Relaxed surfaces of TmIr (Pm-3m)

Miller indices refer to the conventional cell with roughly a = 3.4 Å. A slab's termination, or an adsorbate's site, needn't be the most stable one. Unless it was free, the lattice is the bulk crystal's, which may come from another functional.

A (110) slab (4 Ir and 4 Tm atoms), relaxed in r2SCAN:
8
Lattice="3.3526 0 0 0 4.7413 0 0 0 22.412" pbc="T T F"
Tm 0 0 7.593
Ir 1.676 2.371 7.808
Ir 1.676 0 9.949
Tm 0 2.371 10.024
Tm 0 0 12.388
Ir 1.676 2.371 12.463
Ir 1.676 0 14.604
Tm 0 2.371 14.819

A (110) slab with CO added as an adsorbate (1 C, 8 Ir, 1 O and 8 Tm atoms), relaxed in r2SCAN with the first 8 atoms held:
18
Lattice="3.3526 4.7413 0 -3.3526 4.7413 0 0 0 22.412" pbc="T T F"
Tm 0 0 6.342
Tm 0 4.741 6.342
Ir -1.676 2.371 6.558
Ir 1.676 2.371 6.558
Ir -1.676 4.741 8.699
Ir 1.676 4.741 8.699
Tm 0 2.371 8.774
Tm 0 7.112 8.774
Tm -3.318 4.741 11.103
Tm -0.034 4.741 11.104
Ir 1.677 2.442 11.26
Ir 1.677 7.04 11.259
Ir -1.677 4.739 13.323
Ir 1.675 4.738 13.514
Tm 0 2.368 13.594
Tm 0 7.11 13.594
C 1.669 4.754 15.348
O 1.663 4.765 16.512

A (110) slab with CO added as an adsorbate (1 C, 8 Ir, 1 O and 8 Tm atoms), relaxed in r2SCAN with the first 8 atoms held:
18
Lattice="3.3526 4.7413 0 -3.3526 4.7413 0 0 0 22.412" pbc="T T F"
Tm 0 0 6.342
Tm 0 4.741 6.342
Ir -1.676 2.371 6.558
Ir 1.676 2.371 6.558
Ir -1.676 4.741 8.699
Ir 1.676 4.741 8.699
Tm 0 2.371 8.774
Tm 0 7.112 8.774
Tm 0 4.74 11.101
Tm 0 9.48 11.087
Ir -1.675 2.368 11.273
Ir 1.675 2.368 11.273
Ir -1.436 4.739 13.436
Ir 1.436 4.739 13.436
Tm 0 2.162 13.63
Tm 0 7.31 13.626
C 0 4.715 14.881
O 0 4.683 16.075
